Relaxed structures from a DFT study of one In atom on free-standing monolayer h-BN with a Stone-Wales defect

They can include metastable forms and reference structures, such as a clean host or a free molecule. Learned potentials proposed many of the starting structures, and made any amorphous part.

A slab (B36InN36, net moment 1 μB), relaxed in r2SCAN+rVV10:
73
Lattice="14.9964 0 0 -7.4982 12.9873 0 0 0 14" pbc="T T F"
N 6.803 10.279 5.376
N 4.299 10.371 5.549
B 5.559 11.025 5.509
N 5.591 8.195 5.647
B 6.849 8.881 5.561
B 4.336 8.939 5.679
N 8.127 8.233 5.812
B 3.104 11.148 5.814
N 5.681 12.431 5.823
N 3.094 8.277 5.948
B 7.912 11.065 5.867
B 11.993 0.266 6.044
N 6.907 6.09 6.04
B 5.639 6.803 5.964
B 8.16 6.801 5.988
B 1.848 9.023 6.041
B 9.335 9.009 6
N 1.837 10.462 5.958
N 3.18 12.589 5.974
B 9.423 0.329 6.149
N -5.74 10.477 6.078
B 0.592 11.193 6.121
B 7.105 12.499 6.14
N 4.399 6.144 6.242
N 9.418 6.091 6.151
B 10.645 6.841 6.225
B 3.141 6.876 6.242
N -4.401 8.301 6.173
N -0.682 10.501 6.216
N 0.628 12.631 6.187
B 6.866 0.366 6.334
N 12.038 1.713 6.325
N 9.466 1.767 6.268
B 8.201 2.496 6.322
B 10.752 2.458 6.315
N 8.194 3.937 6.279
N 10.717 3.914 6.344
B 9.452 4.644 6.253
B 6.934 4.667 6.258
N -1.917 8.343 6.332
N 0.597 8.335 6.253
B -3.181 9.068 6.264
B -0.664 9.058 6.267
N -3.231 10.531 6.291
B -1.949 11.227 6.301
B -4.519 11.263 6.299
N 6.923 1.804 6.399
B 11.954 4.655 6.442
N -3.095 6.119 6.381
B -1.879 6.893 6.425
N -1.935 12.669 6.386
B 4.3 0.415 6.548
B 5.683 2.54 6.527
N 5.682 3.982 6.457
B 4.444 4.742 6.521
N 1.904 6.218 6.543
B 0.629 6.91 6.465
N -4.542 12.733 6.52
N 0.29 0.609 6.646
B 13.289 2.447 6.572
N -1.776 3.932 6.616
N -0.621 6.193 6.571
N 4.419 1.855 6.692
B -0.584 4.759 6.743
B 1.781 0.663 6.77
N -0.343 1.897 6.815
N 3.214 4.092 6.84
B 1.952 4.821 6.829
B 3.246 2.663 6.914
B 0.773 2.748 7.04
N 0.696 4.15 7.003
N 2.006 2.022 7.1
In 7.909 11.611 8.624

A slab (B36InN36, net moment 1 μB), relaxed in r2SCAN+rVV10:
73
Lattice="14.9964 0 0 -7.4982 12.9873 0 0 0 14" pbc="T T F"
In 1.167 0.183 5.29
N 6.755 10.259 7.021
B 5.52 11.009 7.147
B 7.916 11.092 7.217
B 6.808 8.874 7.271
N 4.266 10.358 7.278
N 5.652 12.438 7.295
N 5.556 8.197 7.446
N 8.095 8.229 7.442
B 7.11 12.548 7.406
B 11.968 0.274 7.546
B 4.304 8.937 7.468
B 9.307 9.018 7.531
N -5.754 10.487 7.485
B 3.073 11.146 7.485
N 3.152 12.593 7.557
B 9.394 0.334 7.726
B 8.126 6.804 7.655
N -4.43 8.308 7.726
N 1.809 10.462 7.656
N 12.013 1.728 7.786
N 9.435 1.774 7.824
B 10.723 2.466 7.837
N 6.875 6.096 7.785
N 9.388 6.094 7.766
B 5.606 6.807 7.759
B 10.614 6.848 7.807
N 3.066 8.28 7.757
B 1.819 9.026 7.795
B -3.21 9.07 7.83
N -3.259 10.535 7.833
N -0.712 10.504 7.845
B 0.562 11.196 7.761
B -4.548 11.263 7.768
N 0.599 12.637 7.782
B 6.836 0.372 7.918
N 0.295 0.667 7.899
B 8.169 2.499 7.926
N 8.162 3.94 7.921
N 10.688 3.92 7.894
B 9.42 4.648 7.858
N -1.948 8.346 7.949
B -0.694 9.061 7.928
B -1.98 11.23 7.875
N -1.966 12.674 7.943
N 6.89 1.807 8.008
B 13.265 2.462 8.022
B 6.902 4.669 7.968
B 11.923 4.662 7.998
N -3.125 6.125 7.962
B -1.91 6.897 8.046
N 0.567 8.339 7.985
N -4.574 12.741 7.984
B 4.27 0.419 8.093
N 4.369 6.148 8.057
B 3.111 6.88 8.054
B 1.754 0.685 8.197
N -0.356 1.918 8.189
B 5.65 2.539 8.18
N -1.805 3.938 8.156
N 5.652 3.982 8.184
N -0.656 6.194 8.239
B 0.596 6.914 8.2
N 4.381 1.85 8.314
B 4.411 4.738 8.291
N 1.869 6.219 8.329
B -0.619 4.757 8.369
B 3.205 2.646 8.585
B 0.731 2.735 8.609
N 3.176 4.079 8.59
B 1.912 4.813 8.576
N 1.958 1.994 8.71
N 0.648 4.137 8.68

A slab (B36InN36, net moment 1 μB), relaxed in r2SCAN+rVV10:
73
Lattice="14.9964 0 0 -7.4982 12.9873 0 0 0 14" pbc="T T F"
In -5.725 12.006 5.216
N 6.761 10.248 7.095
B 5.53 11.004 7.23
B 7.92 11.098 7.282
B 6.818 8.87 7.366
N 4.277 10.352 7.38
N 5.665 12.434 7.379
N 8.109 8.223 7.537
B 7.119 12.546 7.529
B 11.98 0.267 7.65
N 5.569 8.192 7.563
B 4.317 8.932 7.584
B 9.324 9.004 7.622
N -5.735 10.483 7.564
B 3.085 11.139 7.592
N 3.163 12.586 7.661
B 9.405 0.326 7.833
B 8.14 6.797 7.762
N -4.415 8.299 7.83
N 1.822 10.455 7.774
N 12.021 1.717 7.908
N 9.445 1.766 7.933
N 6.889 6.091 7.899
N 9.4 6.087 7.873
B 5.62 6.803 7.879
B 10.628 6.838 7.916
N 3.08 8.276 7.883
B 1.833 9.02 7.918
B 0.575 11.188 7.879
B -4.526 11.254 7.882
N 0.61 12.628 7.892
B 6.846 0.363 8.025
B 8.181 2.491 8.032
B 10.734 2.456 7.952
N 8.174 3.933 8.031
N 10.699 3.911 8.009
B 9.432 4.64 7.969
B -3.194 9.06 7.951
N -3.243 10.522 7.967
N -0.698 10.495 7.971
B -1.965 11.221 8
N 0.285 0.626 8.096
N 6.901 1.8 8.111
B 6.915 4.663 8.078
B 11.936 4.652 8.114
N -3.112 6.116 8.075
N -1.934 8.336 8.071
N 0.58 8.331 8.11
B -0.681 9.053 8.053
N -4.569 12.73 8.096
N -1.956 12.665 8.054
B 4.279 0.41 8.196
B 13.275 2.447 8.159
N 4.384 6.144 8.179
B -1.897 6.886 8.162
B 3.125 6.875 8.177
B 1.743 0.659 8.327
N -0.359 1.896 8.35
B 5.662 2.531 8.28
N -1.795 3.928 8.276
N 5.664 3.974 8.289
B 0.608 6.905 8.318
N 4.392 1.842 8.405
B 4.424 4.731 8.398
N -0.644 6.185 8.353
N 1.882 6.211 8.442
B -0.608 4.746 8.479
B 3.214 2.636 8.666
B 0.737 2.721 8.71
N 3.187 4.069 8.679
B 1.924 4.802 8.672
N 1.969 1.984 8.784
N 0.661 4.125 8.77

A slab (B36InN36, net moment 1 μB), relaxed in r2SCAN+rVV10:
73
Lattice="14.9964 0 0 -7.4982 12.9873 0 0 0 14" pbc="T T F"
B 1.867 0.347 5.497
B 4.366 0.349 5.507
B 6.865 0.35 5.512
B 11.863 0.349 5.515
B 14.367 0.341 5.524
B 9.364 0.35 5.513
N 1.866 1.793 5.516
N 4.366 1.793 5.513
N 6.865 1.793 5.513
N 9.364 1.793 5.512
N 11.863 1.793 5.515
B 0.622 2.518 5.525
B 3.118 2.515 5.517
B 5.616 2.514 5.515
B 8.114 2.515 5.512
B 10.612 2.516 5.509
B 13.108 2.522 5.525
N -1.883 3.96 5.476
N 0.617 3.957 5.519
N 3.116 3.957 5.522
N 5.615 3.957 5.517
N 8.115 3.958 5.51
N 10.614 3.958 5.498
B -0.635 4.681 5.5
B 1.868 4.68 5.519
B 4.367 4.679 5.52
B 6.865 4.679 5.513
B 9.364 4.679 5.503
B 11.863 4.681 5.486
N -3.133 6.123 5.487
N -0.633 6.122 5.498
N 1.867 6.122 5.515
N 4.366 6.122 5.518
N 6.865 6.122 5.51
N 9.365 6.122 5.497
B -1.883 6.844 5.494
B 0.616 6.844 5.509
B 3.117 6.843 5.517
B 5.616 6.843 5.514
B 8.115 6.843 5.502
B 10.614 6.844 5.493
N -4.382 8.286 5.492
N -1.883 8.287 5.497
N 0.617 8.286 5.509
N 3.116 8.286 5.515
N 5.616 8.286 5.511
N 8.115 8.286 5.498
B -3.133 9.008 5.495
B -0.633 9.008 5.504
B 1.866 9.008 5.513
B 4.366 9.007 5.514
B 6.866 9.007 5.504
B 9.365 9.008 5.493
N -5.631 10.45 5.486
N -3.132 10.451 5.496
N -0.633 10.451 5.507
N 1.867 10.451 5.513
N 4.366 10.451 5.513
N 6.865 10.451 5.499
B -4.382 11.172 5.493
B -1.883 11.172 5.504
B 0.617 11.172 5.512
B 3.116 11.172 5.514
B 5.616 11.17 5.51
B 8.116 11.171 5.486
N -6.879 12.613 5.474
N -4.382 12.615 5.496
N -1.883 12.616 5.508
N 0.617 12.616 5.513
N 3.116 12.615 5.514
N 5.615 12.615 5.517
N -0.633 1.792 5.56
In -0.917 1.614 8.526

A slab (B36InN36, net moment 1 μB), relaxed in r2SCAN+rVV10:
73
Lattice="14.9964 0 0 -7.4982 12.9873 0 0 0 14" pbc="T T F"
N 1.057 0.251 5.353
B -7.046 12.342 6.022
B 2.019 0.578 6.399
N -4.379 12.671 6.788
B -4.43 11.222 6.947
N 1.892 1.868 7.044
B 7.985 11.018 7.012
B 4.365 0.381 7.065
N 0.622 4.035 7.111
N -5.686 10.454 7.095
N -3.183 10.491 7.096
N 4.376 1.824 7.166
B 0.635 2.607 7.223
B 3.136 2.567 7.175
B -0.645 4.718 7.217
B 1.869 4.729 7.172
N -0.656 6.161 7.2
N 1.853 6.161 7.212
B -1.907 6.875 7.243
B 0.596 6.875 7.198
N -1.917 8.321 7.208
N 0.586 8.315 7.223
B -3.167 9.043 7.199
B -0.664 9.036 7.208
N -0.669 10.478 7.221
B -1.917 11.201 7.159
N -1.898 12.641 7.194
B 6.855 0.368 7.315
B 5.623 2.533 7.314
N 3.119 4 7.261
N -3.147 6.143 7.324
B 3.1 6.859 7.316
N -4.406 8.305 7.3
N 3.083 8.292 7.35
B 1.836 9.024 7.302
B 9.342 9.012 7.313
B 0.585 11.191 7.316
N 6.869 1.808 7.371
N -1.885 3.985 7.353
N 5.615 3.972 7.398
B 4.367 4.699 7.351
B 11.863 4.695 7.393
N 4.352 6.135 7.388
B 10.602 6.857 7.367
B 4.328 8.991 7.447
N 1.829 10.464 7.36
N 0.601 12.632 7.373
B 9.356 0.357 7.488
N 9.375 1.8 7.536
B 8.125 2.52 7.469
N 8.118 3.963 7.495
N 10.624 3.96 7.502
B 6.866 4.682 7.471
B 9.372 4.678 7.488
N 6.858 6.124 7.506
N 9.361 6.126 7.455
B 5.6 6.835 7.481
B 8.109 6.838 7.483
N 5.583 8.269 7.534
N 8.101 8.284 7.463
B 6.833 8.964 7.535
N 4.306 10.418 7.485
N 6.808 10.404 7.513
B 3.076 11.175 7.476
N -0.545 1.952 7.631
B 10.642 2.51 7.586
B 13.155 2.545 7.579
N 3.096 12.616 7.561
N 11.9 1.79 7.713
B 5.531 11.127 7.672
B 11.86 0.326 7.775
N 5.508 12.488 8.009
In 14.84 0.216 8.647

A slab (B36InN36, net moment 1 μB), relaxed in r2SCAN+rVV10:
73
Lattice="14.9964 0 0 -7.4982 12.9873 0 0 0 14" pbc="T T F"
In -0.904 1.628 5.474
N -0.629 1.79 8.441
B 1.872 0.345 8.504
B 4.37 0.347 8.494
B 6.87 0.347 8.487
B 9.368 0.348 8.485
B 11.867 0.347 8.484
B 14.372 0.339 8.476
N 1.871 1.79 8.486
N 4.37 1.79 8.488
N 6.87 1.79 8.486
N 9.369 1.79 8.488
N 11.868 1.79 8.487
B 0.627 2.515 8.477
B 3.123 2.512 8.484
B 5.62 2.512 8.485
B 8.119 2.512 8.487
B 10.617 2.514 8.492
B 13.113 2.519 8.476
N -1.879 3.958 8.526
N 0.621 3.955 8.482
N 3.121 3.955 8.479
N 5.62 3.955 8.482
N 8.119 3.955 8.489
N 10.619 3.955 8.503
B -0.63 4.678 8.501
B 1.872 4.678 8.481
B 4.371 4.677 8.48
B 6.87 4.677 8.486
B 9.369 4.677 8.497
B 11.868 4.678 8.514
N -3.128 6.12 8.513
N -0.628 6.12 8.502
N 1.871 6.119 8.484
N 4.37 6.119 8.481
N 6.87 6.119 8.489
N 9.369 6.119 8.502
B -1.879 6.841 8.506
B 0.621 6.841 8.49
B 3.121 6.841 8.482
B 5.621 6.841 8.485
B 8.12 6.841 8.497
B 10.619 6.841 8.507
N -4.377 8.284 8.507
N -1.878 8.284 8.502
N 0.621 8.284 8.489
N 3.121 8.284 8.483
N 5.62 8.284 8.487
N 8.12 8.284 8.501
B -3.128 9.005 8.505
B -0.629 9.005 8.494
B 1.871 9.005 8.484
B 4.371 9.005 8.484
B 6.87 9.005 8.495
B 9.369 9.005 8.507
N -5.627 10.448 8.514
N -3.128 10.448 8.504
N -0.628 10.448 8.492
N 1.871 10.448 8.483
N 4.371 10.448 8.484
N 6.87 10.448 8.5
B -4.378 11.169 8.508
B -1.878 11.17 8.496
B 0.621 11.17 8.486
B 3.121 11.169 8.483
B 5.621 11.167 8.487
B 8.121 11.168 8.514
N -6.875 12.611 8.526
N -4.377 12.613 8.505
N -1.878 12.613 8.492
N 0.621 12.613 8.485
N 3.121 12.613 8.485
N 5.62 12.612 8.481

A slab (B36InN36, net moment 1 μB), relaxed in r2SCAN+rVV10:
73
Lattice="14.9964 0 0 -7.4982 12.9873 0 0 0 14" pbc="T T F"
N 1.382 0.188 5.669
In 13.971 0.691 5.663
B -6.652 12.07 6.037
B 2.124 0.605 6.89
B 8.054 10.867 7.102
N 5.44 12.504 7.099
N -0.63 2.062 7.154
N 1.909 1.927 7.416
B 5.521 11.131 7.446
N -4.368 12.677 7.443
B 11.829 0.326 7.532
B 0.618 2.649 7.477
N 6.789 10.349 7.463
N 11.868 1.81 7.601
B 13.122 2.602 7.593
N -5.658 10.418 7.581
B -4.41 11.213 7.604
B 4.36 0.39 7.807
N 4.356 1.831 7.927
B 10.627 2.521 7.882
B 3.116 2.582 7.862
B 6.818 8.978 7.93
B 9.343 9.001 7.939
N 4.33 10.443 7.908
N -3.182 10.497 7.901
N 3.093 12.629 7.894
B 9.353 0.368 8.002
N 9.364 1.812 7.987
N -1.899 4 7.995
N 0.617 4.017 7.97
N 10.61 3.968 8.038
N 8.089 8.293 8.044
B -1.917 11.207 8.001
B 3.089 11.188 7.985
N -1.907 12.647 7.986
B 6.848 0.376 8.067
N 6.856 1.816 8.099
B 5.605 2.539 8.099
B 8.115 2.531 8.094
N 3.104 3.994 8.145
B -0.647 4.717 8.071
B 9.361 4.687 8.143
B 11.851 4.704 8.093
N -4.407 8.31 8.094
B -3.166 9.049 8.059
B 4.335 9.021 8.133
N -0.67 10.485 8.129
B 0.589 11.201 8.129
N 0.597 12.641 8.089
N 5.603 3.977 8.22
N 8.107 3.973 8.162
B 1.852 4.72 8.159
B 6.856 4.692 8.232
N -3.153 6.149 8.192
N 9.351 6.135 8.192
N -0.657 6.158 8.228
B -1.908 6.878 8.21
B 8.098 6.851 8.187
B 10.596 6.863 8.173
N -1.919 8.328 8.179
N 5.585 8.29 8.167
B -0.664 9.043 8.195
B 1.839 9.038 8.243
N 1.839 10.477 8.152
B 4.352 4.701 8.256
N 4.346 6.142 8.337
N 6.85 6.135 8.263
N 1.845 6.156 8.31
B 0.592 6.877 8.28
B 3.094 6.87 8.329
B 5.595 6.853 8.279
N 0.585 8.322 8.274
N 3.089 8.312 8.285

A slab (B36InN36, net moment 1 μB), relaxed in r2SCAN+rVV10:
73
Lattice="14.9964 0 0 -7.4982 12.9873 0 0 0 14" pbc="T T F"
In 6.99 11.942 5.045
N 6.794 10.282 7.209
B 6.845 8.882 7.448
B 5.547 11.026 7.374
N 4.298 10.376 7.505
B 7.954 11.117 7.528
N 5.695 12.455 7.545
N 5.59 8.211 7.613
N 8.127 8.244 7.647
B 4.335 8.949 7.656
B 3.103 11.16 7.723
B 11.994 0.292 7.817
B 9.34 9.035 7.787
N -5.726 10.5 7.788
N 3.185 12.606 7.813
B 7.159 12.557 7.773
B 5.639 6.817 7.929
B 8.16 6.815 7.861
N 3.097 8.292 7.934
N 1.84 10.476 7.883
B 9.423 0.346 7.991
N 6.907 6.107 7.968
N 9.419 6.106 7.997
N -4.4 8.32 7.983
B 1.85 9.038 7.995
B 0.592 11.208 8.009
N 0.63 12.648 8.047
N 12.043 1.733 8.09
N 9.466 1.784 8.092
B 10.754 2.476 8.118
B 9.452 4.66 8.1
B 10.646 6.86 8.054
B -3.18 9.085 8.092
N -3.229 10.546 8.114
N -0.681 10.515 8.096
B -4.522 11.281 8.078
B 6.864 0.382 8.189
B 8.199 2.511 8.176
N 10.718 3.93 8.162
N 8.193 3.952 8.151
B 6.933 4.68 8.17
N -3.094 6.136 8.214
N 4.402 6.161 8.221
B 3.142 6.89 8.221
N -1.917 8.358 8.192
N 0.599 8.35 8.188
B -0.664 9.073 8.16
B -1.951 11.241 8.15
N -1.936 12.683 8.231
N 6.922 1.818 8.263
B 11.956 4.671 8.265
B -1.879 6.908 8.285
N -4.547 12.746 8.331
B 4.293 0.425 8.391
N 0.299 0.625 8.386
B 13.3 2.463 8.353
B 5.68 2.551 8.416
N -1.775 3.947 8.436
N 5.683 3.995 8.382
B 0.628 6.924 8.395
B 4.443 4.752 8.471
N -0.624 6.206 8.459
N 1.902 6.23 8.499
B 1.77 0.672 8.557
N -0.342 1.909 8.579
N 4.415 1.864 8.567
B -0.586 4.769 8.607
B 3.238 2.664 8.805
N 3.21 4.097 8.771
B 1.946 4.826 8.757
B 0.764 2.748 8.879
N 0.686 4.153 8.888
N 1.996 2.018 8.955
